Relaxed surfaces of CaSrPt2Os6Sb24 (R-3)

Miller indices refer to the conventional cell with roughly a = 13.3 Å, c = 16.3 Å. A slab's termination, or an adsorbate's site, needn't be the most stable one. Unless it was free, the lattice is the bulk crystal's, which may come from another functional.

A (10-11) slab (2 Ca, 12 Os, 4 Pt, 48 Sb and 2 Sr atoms), relaxed in r2SCAN with the first 34 atoms held:
68
Lattice="9.3868 0 0 -0.0256 9.3867 0 0 0 32.7698" pbc="T T F"
Ca 9.361 0.026 12.431
Sb 3.142 1.497 12.437
Sb 6.136 1.464 12.398
Sb 6.168 7.941 12.424
Sb 3.174 7.974 12.464
Sb -0.005 3.251 13.869
Sb 3.169 4.727 13.939
Sb 6.092 4.76 13.892
Sb 9.334 6.244 13.902
Os 2.306 2.376 14.777
Pt 6.999 2.381 14.78
Os 2.293 7.072 14.775
Os 6.989 7.075 14.775
Sb 1.437 0.028 15.603
Sb 4.641 7.913 15.643
Sb 7.914 0.001 15.652
Sb 4.618 1.496 15.683
Sb 1.461 3.25 17.12
Sr 4.642 4.732 17.124
Sb 1.406 6.173 17.087
Sb 7.823 6.213 17.128
Sb 7.878 3.291 17.161
Sb 7.873 0.049 18.645
Sb 1.396 0.075 18.596
Sb 4.643 1.551 18.605
Sb 4.667 7.968 18.565
Os 2.295 2.389 19.473
Os 6.992 2.391 19.473
Pt 2.285 7.083 19.468
Os 6.978 7.088 19.471
Sb 9.337 3.219 20.346
Sb 6.115 4.737 20.309
Sb 3.192 4.703 20.356
Sb 9.29 6.213 20.379
Sb 7.855 3.189 7.622
Sb 1.517 6.374 7.636
Sb 1.396 3.392 7.714
Sb 7.975 6.128 7.757
Sr 4.689 4.677 8.005
Sb 4.67 7.931 8.988
Sb 1.326 0.051 9.371
Sb 4.655 1.398 9.395
Sb 7.97 0.01 9.507
Os 2.346 2.416 9.991
Os 6.985 2.364 10.028
Os 6.998 7.057 10.043
Pt 2.315 7.067 10.122
Sb 9.351 3.221 10.895
Sb 6.151 4.719 10.94
Sb 9.317 6.168 10.949
Sb 3.207 4.697 10.983
Sb 6.061 1.476 21.73
Ca 9.251 9.353 21.673
Sb 3.128 1.531 21.792
Sb 3.163 8.001 21.816
Sb 6.108 7.951 21.777
Sb 6.072 4.799 23.329
Sb 9.368 3.302 23.363
Sb 3.188 4.773 23.378
Sb 9.322 6.245 23.402
Pt 6.944 2.359 24.002
Os 2.364 2.353 24.058
Os 2.323 7.184 24.053
Os 6.925 7.194 24.05
Sb 1.366 0.082 24.729
Sb 7.943 0.069 24.783
Sb 4.617 1.584 25.005
Sb 4.624 7.904 24.955

A (10-11) slab (2 Ca, 12 Os, 4 Pt, 48 Sb and 2 Sr atoms), relaxed in r2SCAN with the first 34 atoms held:
68
Lattice="9.3868 0 0 -0.0256 9.3867 0 0 0 32.7677" pbc="T T F"
Sb 1.422 0.05 12.427
Sb 4.669 1.525 12.436
Sb 4.692 7.942 12.396
Sb 7.898 0.023 12.476
Os 2.321 2.363 13.304
Os 7.017 2.366 13.304
Pt 2.31 7.057 13.299
Os 7.004 7.062 13.301
Sb 6.14 4.711 14.14
Sb 9.363 3.194 14.177
Sb 3.218 4.678 14.187
Sb 9.315 6.187 14.209
Ca 9.361 0.026 15.648
Sb 6.136 1.464 15.615
Sb 6.168 7.941 15.642
Sb 3.142 1.497 15.654
Sb 3.174 7.974 15.681
Sb -0.005 3.251 17.087
Sb 6.092 4.76 17.109
Sb 9.334 6.244 17.119
Sb 3.169 4.727 17.156
Os 2.306 2.376 17.994
Pt 6.999 2.381 17.997
Os 2.293 7.072 17.992
Os 6.989 7.075 17.992
Sb 1.437 0.028 18.82
Sb 7.914 0.001 18.869
Sb 4.618 1.496 18.9
Sb 4.641 7.913 18.86
Sb 1.461 3.25 20.337
Sr 4.642 4.732 20.341
Sb 1.406 6.173 20.304
Sb 7.823 6.213 20.345
Sb 7.878 3.291 20.379
Sb -0.004 3.186 7.766
Sb 9.352 6.243 7.81
Sb 6.069 4.701 7.907
Sb 3.238 4.683 7.967
Os 2.252 2.417 8.708
Os 2.265 6.962 8.707
Os 7.051 6.954 8.708
Pt 7.053 2.418 8.764
Sb 4.633 1.458 9.393
Sb 4.655 7.903 9.357
Sb 1.406 9.378 9.387
Sb 7.9 9.354 9.439
Sb 1.419 6.15 10.946
Sb 1.476 3.219 10.979
Sb 7.945 3.28 11.042
Sb 7.868 6.202 10.986
Sr 4.69 4.718 11.066
Sb 7.844 0.04 21.819
Sb 1.424 0.058 21.775
Sb 4.66 7.979 21.83
Sb 4.656 1.534 21.896
Pt 2.28 7.066 22.642
Os 6.984 7.087 22.737
Os 2.269 2.338 22.798
Os 7.03 2.401 22.757
Sb 6.043 4.75 23.326
Sb 9.356 3.375 23.389
Sb 3.281 4.708 23.527
Sb 9.315 6.251 23.813
Ca 9.341 0.135 24.528
Sb 5.976 8.034 25
Sb 3.227 1.347 25.061
Sb 3.023 7.754 25.145
Sb 6.183 1.559 25.166

A (4-1-32) slab (4 Ca, 24 Os, 8 Pt, 96 Sb and 4 Sr atoms), relaxed in r2SCAN with the first 38 atoms held:
136
Lattice="9.3868 0 0 -0.1026 29.7077 0 0 0 28.3742" pbc="T T F"
Os 2.306 5.962 12.705
Pt 6.999 5.967 12.706
Pt 2.259 20.815 12.703
Os 6.953 20.821 12.703
Sb 9.359 0.449 13.618
Sb 4.617 15.294 13.632
Sb 1.406 10.293 13.696
Sb 7.823 10.345 13.723
Sb 6.059 25.146 13.701
Sb 3.065 25.19 13.728
Sb 4.618 5.413 13.842
Sb 9.264 20.278 13.841
Sb 1.37 13.891 14.089
Sb 7.847 13.882 14.144
Sb 3.092 28.729 14.133
Sb 6.015 28.746 14.078
Os 2.318 1.511 14.185
Os 7.015 1.513 14.184
Sb 1.437 3.994 14.23
Sr 4.642 8.938 14.187
Os 2.27 16.364 14.19
Os 6.966 16.366 14.19
Sb 6.089 18.855 14.241
Ca 9.284 23.792 14.187
Sb 7.914 3.985 14.285
Sb 3.167 18.838 14.297
Sb 4.667 12.464 14.532
Sb -0.082 27.306 14.533
Sb 6.116 22.394 14.646
Sb 4.667 2.582 14.742
Sb 1.461 7.531 14.652
Sb 7.878 7.583 14.678
Sb 3.122 22.438 14.673
Sb 9.312 17.427 14.756
Pt 2.285 11.909 15.669
Os 6.978 11.915 15.669
Os 2.229 26.763 15.671
Pt 6.922 26.769 15.671
Sb 6.315 13.441 7.724
Sb 4.673 3.367 7.763
Sb 3.359 13.371 7.816
Sb 1.395 1.985 8.327
Sb 6.113 6.902 8.338
Sb 7.954 1.994 8.407
Os 2.377 4.402 8.377
Os 6.967 4.407 8.384
Sb 3.234 6.905 8.357
Sb 3.155 10.506 8.647
Sb 4.7 0.512 8.701
Sb 6.102 10.561 8.673
Sb 9.32 15.386 8.7
Sb 9.365 5.197 8.776
Ca 9.289 11.918 8.815
Os 2.146 14.703 9.706
Os 6.966 0.098 9.827
Pt 2.367 0.111 9.879
Pt 7.061 14.788 9.878
Sb 1.437 19.311 10.61
Sb 7.855 19.312 10.663
Sb 3.178 4.414 10.785
Sb 6.116 4.36 10.767
Sb 9.331 9.275 10.811
Sb 4.591 14.421 10.776
Sb 4.59 24.219 10.789
Sb 9.237 29.098 10.75
Sb 3.173 7.906 11.129
Sb 6.084 7.926 11.074
Os 2.269 10.389 11.166
Os 7.007 10.386 11.167
Sb 1.279 22.842 11.249
Sb 6.032 27.714 11.213
Sb 1.445 12.891 11.336
Sr 4.666 17.939 11.261
Os 2.273 25.222 11.325
Os 6.909 25.224 11.315
Sb 3.142 27.702 11.272
Ca 0.078 2.764 11.401
Sb 7.875 12.861 11.422
Sb 4.639 21.355 11.436
Sb 7.882 22.852 11.382
Sb -0.004 6.421 11.489
Sb 1.443 16.491 11.644
Sb 6.194 1.598 11.715
Sb 4.635 11.517 11.722
Sb 7.882 16.556 11.718
Sb 9.28 26.325 11.672
Sb 3.268 1.669 11.76
Sb 1.381 1.247 16.629
Sb 6.013 16.237 16.643
Sb 9.295 21.262 16.646
Sb 7.854 1.345 16.685
Sb 4.636 6.424 16.728
Sb 3.064 16.346 16.71
Sb 9.286 11.371 16.898
Sb 1.277 24.735 16.949
Sb 1.35 5.085 17.026
Os 2.26 7.526 17.043
Os 7.012 7.515 17.042
Ca 9.062 14.962 17.02
Sb 6.043 19.836 17.019
Sb 4.55 26.298 16.968
Sr 4.624 0.021 17.05
Sb 7.866 5.025 17.081
Sb 3.107 19.843 17.068
Os 2.263 22.348 17.219
Sb 7.927 24.758 17.151
Sb 3.2 9.944 17.31
Sb 6.108 9.963 17.261
Os 6.917 22.3 17.288
Sb 9.316 18.44 17.523
Sb 4.603 23.48 17.48
Sb 4.682 3.526 17.567
Sb 3.14 13.55 17.586
Sb 6.078 13.461 17.574
Sb 9.333 8.433 17.733
Sb 1.352 28.227 17.737
Sb 7.785 28.213 17.787
Pt 2.199 3.011 18.327
Os 7.12 3.005 18.435
Pt 6.922 17.83 18.548
Os 2.265 17.949 18.725
Sb 9.301 12.664 19.502
Sb 9.36 2.894 19.566
Sb 7.859 22.028 19.717
Sb 1.387 22.382 19.738
Sr 4.558 20.813 19.816
Sb 4.591 17.38 19.897
Sb 3.219 11.058 20.038
Os 2.292 13.504 19.97
Os 6.918 13.51 19.964
Sb 1.336 15.899 19.98
Sb 6.102 11.013 20.078
Sb 7.927 15.919 20.12
Sb 1.152 19.561 20.467
Sb 4.609 14.517 20.557
Sb 7.627 19.145 20.791

A (11-20) slab (2 Ca, 12 Os, 4 Pt, 48 Sb and 2 Sr atoms), relaxed in r2SCAN with the first 26 atoms held:
68
Lattice="9.3868 0 0 0.0513 13.2929 0 0 0 27.677" pbc="T T F"
Ca 0 0 12.084
Pt 2.362 3.326 12.084
Os 7.055 3.321 12.082
Sr 4.719 6.646 12.084
Os 2.383 9.972 12.086
Pt 7.076 9.967 12.084
Sb 3.225 0.995 13.123
Sb 6.219 1.046 13.118
Sb 7.955 7.64 13.128
Sb 1.538 7.698 13.127
Sb 9.366 3.299 13.342
Sb 4.694 9.955 13.349
Sb 6.192 4.394 14.336
Sb 1.514 11.051 14.328
Sb 3.269 4.384 14.393
Sb 7.991 11.036 14.382
Os 2.344 0.002 15.396
Os 7.04 0 15.394
Sb 9.385 1.204 15.363
Sb 0.027 5.442 15.433
Os 2.372 6.646 15.402
Os 7.068 6.645 15.4
Sb 4.72 7.853 15.379
Sb 4.744 12.087 15.417
Sb 6.143 2.262 16.404
Sb 1.473 8.904 16.414
Sb 1.491 4.504 7.696
Sb 7.976 4.5 7.714
Sb 3.302 11.158 7.717
Sb 6.209 11.16 7.695
Sb 4.695 1.121 8.813
Sb 9.415 7.773 8.804
Os 2.374 0.007 8.949
Sb 4.72 5.687 8.908
Os 7.096 6.65 8.933
Os 2.353 6.652 8.943
Os 7.019 0.004 8.956
Sb 0.05 12.34 8.977
Sb 1.458 2.348 9.702
Sb 6.179 8.993 9.689
Sb 7.931 2.335 9.768
Sb 3.256 8.989 9.761
Sb 4.745 3.377 10.739
Sb 0.072 10.028 10.758
Sb 1.464 5.622 11.067
Sb 7.913 5.567 11.065
Sb 3.235 12.219 11.08
Sb 6.187 12.265 11.078
Sb 3.223 2.253 16.445
Sb 7.933 8.909 16.424
Sb 0.073 3.394 17.595
Sb 4.793 9.997 17.57
Sb 3.195 5.65 17.742
Sb 6.169 5.708 17.721
Sb 7.928 12.281 17.734
Sb 1.489 12.361 17.712
Ca 9.331 6.748 18.353
Sr 4.649 0.012 18.587
Pt 7.003 3.295 18.618
Pt 2.345 9.963 18.608
Os 2.504 3.193 18.696
Os 7.225 9.818 18.69
Sb 1.392 1.107 19.862
Sb 7.818 1.086 19.873
Sb 4.716 3.42 19.866
Sb 3.106 7.734 19.868
Sb 6.096 7.752 19.855
Sb 0.059 9.989 19.858

A (10-11) slab (4 Ca, 24 Os, 8 Pt, 96 Sb and 4 Sr atoms), relaxed in r2SCAN:
136
Lattice="9.3868 0 0 -0.0513 18.7734 0 0 0 34.248" pbc="T T F"
Sb 7.868 3.145 7.617
Sb 1.613 6.428 7.628
Sb 1.416 3.416 7.704
Sb 8.075 6.057 7.791
Sr 4.701 4.66 8.035
Sb 4.663 7.982 9.102
Sb 4.644 17.207 9.217
Sb 4.646 10.948 9.307
Sb 4.664 1.383 9.354
Sb 1.318 9.44 9.432
Sb 1.353 0.021 9.472
Sb 7.926 9.397 9.507
Sb 7.927 18.772 9.56
Os 2.363 2.412 9.954
Os 6.976 2.364 10.019
Os 6.974 7.026 9.958
Pt 2.326 7.073 10.143
Os 2.343 11.671 10.209
Os 6.953 11.666 10.206
Os 6.919 16.511 10.222
Pt 2.314 16.502 10.258
Sb 9.335 12.614 10.783
Sb 6.088 14.082 10.827
Sb 9.287 15.539 10.843
Sb 9.352 3.204 10.866
Sb 6.141 4.702 10.948
Sb 9.319 6.177 10.934
Sb 3.197 14.055 10.884
Sb 3.209 4.694 10.994
Sb 3.15 1.533 12.407
Sb 6.134 1.485 12.392
Sb 6.167 7.901 12.386
Sb 6.121 10.828 12.439
Sb 3.203 7.979 12.478
Sb 3.168 10.895 12.481
Sb 6.133 17.335 12.473
Sb 3.21 17.386 12.526
Ca 0.078 9.63 12.58
Ca 0.006 18.613 12.662
Sb -0.004 3.249 13.817
Sb -0.027 12.655 13.809
Sb 6.073 14.141 13.839
Sb 9.308 15.592 13.84
Sb 6.096 4.759 13.908
Sb 9.337 6.253 13.868
Sb 3.142 14.12 13.874
Sb 3.17 4.731 13.956
Os 2.298 2.379 14.758
Pt 7.008 2.383 14.774
Os 2.295 7.074 14.779
Os 6.996 7.065 14.76
Os 2.272 11.77 14.788
Pt 6.987 11.774 14.798
Os 2.259 16.47 14.78
Os 6.974 16.455 14.79
Sb 1.45 0.031 15.628
Sb 4.65 7.909 15.633
Sb 1.424 9.419 15.63
Sb 7.891 9.384 15.645
Sb 4.617 1.501 15.665
Sb 4.59 10.884 15.695
Sb 4.619 17.29 15.664
Sb 7.858 18.771 15.659
Sr 4.62 14.1 17.021
Sb 1.455 3.255 17.11
Sb 1.394 6.172 17.083
Sb 7.824 6.211 17.124
Sb 1.435 12.639 17.124
Sb 1.376 15.558 17.083
Sb 7.804 15.595 17.138
Sb 7.882 3.292 17.165
Sr 4.639 4.75 17.227
Sb 7.864 12.678 17.165
Sb 7.86 0.045 18.62
Sb 1.4 0.079 18.589
Sb 4.639 1.56 18.584
Sb 4.669 7.966 18.553
Sb 7.834 9.431 18.618
Sb 1.368 9.466 18.603
Sb 4.609 10.941 18.615
Sb 4.641 17.349 18.583
Os 2.284 2.395 19.458
Os 7 2.38 19.469
Pt 2.272 7.076 19.45
Os 6.987 7.081 19.46
Os 2.263 11.785 19.488
Os 6.964 11.776 19.469
Pt 2.25 16.467 19.474
Os 6.96 16.471 19.49
Sb 3.162 14.091 20.34
Sb 6.089 14.119 20.292
Sb 9.337 3.258 20.409
Sb 3.186 4.709 20.409
Sb 6.116 4.73 20.374
Sb 9.285 6.195 20.439
Sb 9.308 12.598 20.38
Sb 9.263 15.601 20.431
Ca 9.252 0.237 21.586
Sb 6.049 1.464 21.722
Ca 9.18 9.22 21.668
Sb 3.125 1.515 21.775
Sb 3.138 8.023 21.809
Sb 6.091 7.955 21.767
Sb 6.055 10.871 21.77
Sb 6.109 17.317 21.841
Sb 3.092 10.949 21.862
Sb 3.124 17.365 21.856
Sb 9.326 12.673 23.314
Sb 3.118 14.148 23.3
Sb 6.049 14.156 23.254
Sb 9.359 3.311 23.405
Sb 3.171 4.768 23.421
Sb 6.062 4.796 23.364
Sb 9.293 15.646 23.382
Sb 9.311 6.236 23.465
Os 2.339 2.34 24.026
Pt 6.944 2.348 23.99
Os 2.305 7.184 24.042
Os 6.915 7.179 24.039
Pt 6.933 11.777 24.105
Os 2.282 16.486 24.229
Os 2.284 11.824 24.29
Os 6.896 16.438 24.294
Sb 1.332 0.079 24.688
Sb 1.333 9.453 24.741
Sb 7.957 0.056 24.776
Sb 7.94 9.41 24.816
Sb 4.612 7.902 24.941
Sb 4.595 17.467 24.894
Sb 4.614 1.643 25.031
Sb 4.595 10.868 25.146
Sr 4.558 14.191 26.213
Sb 1.183 12.794 26.457
Sb 7.843 15.434 26.544
Sb 7.646 12.422 26.62
Sb 1.391 15.705 26.631
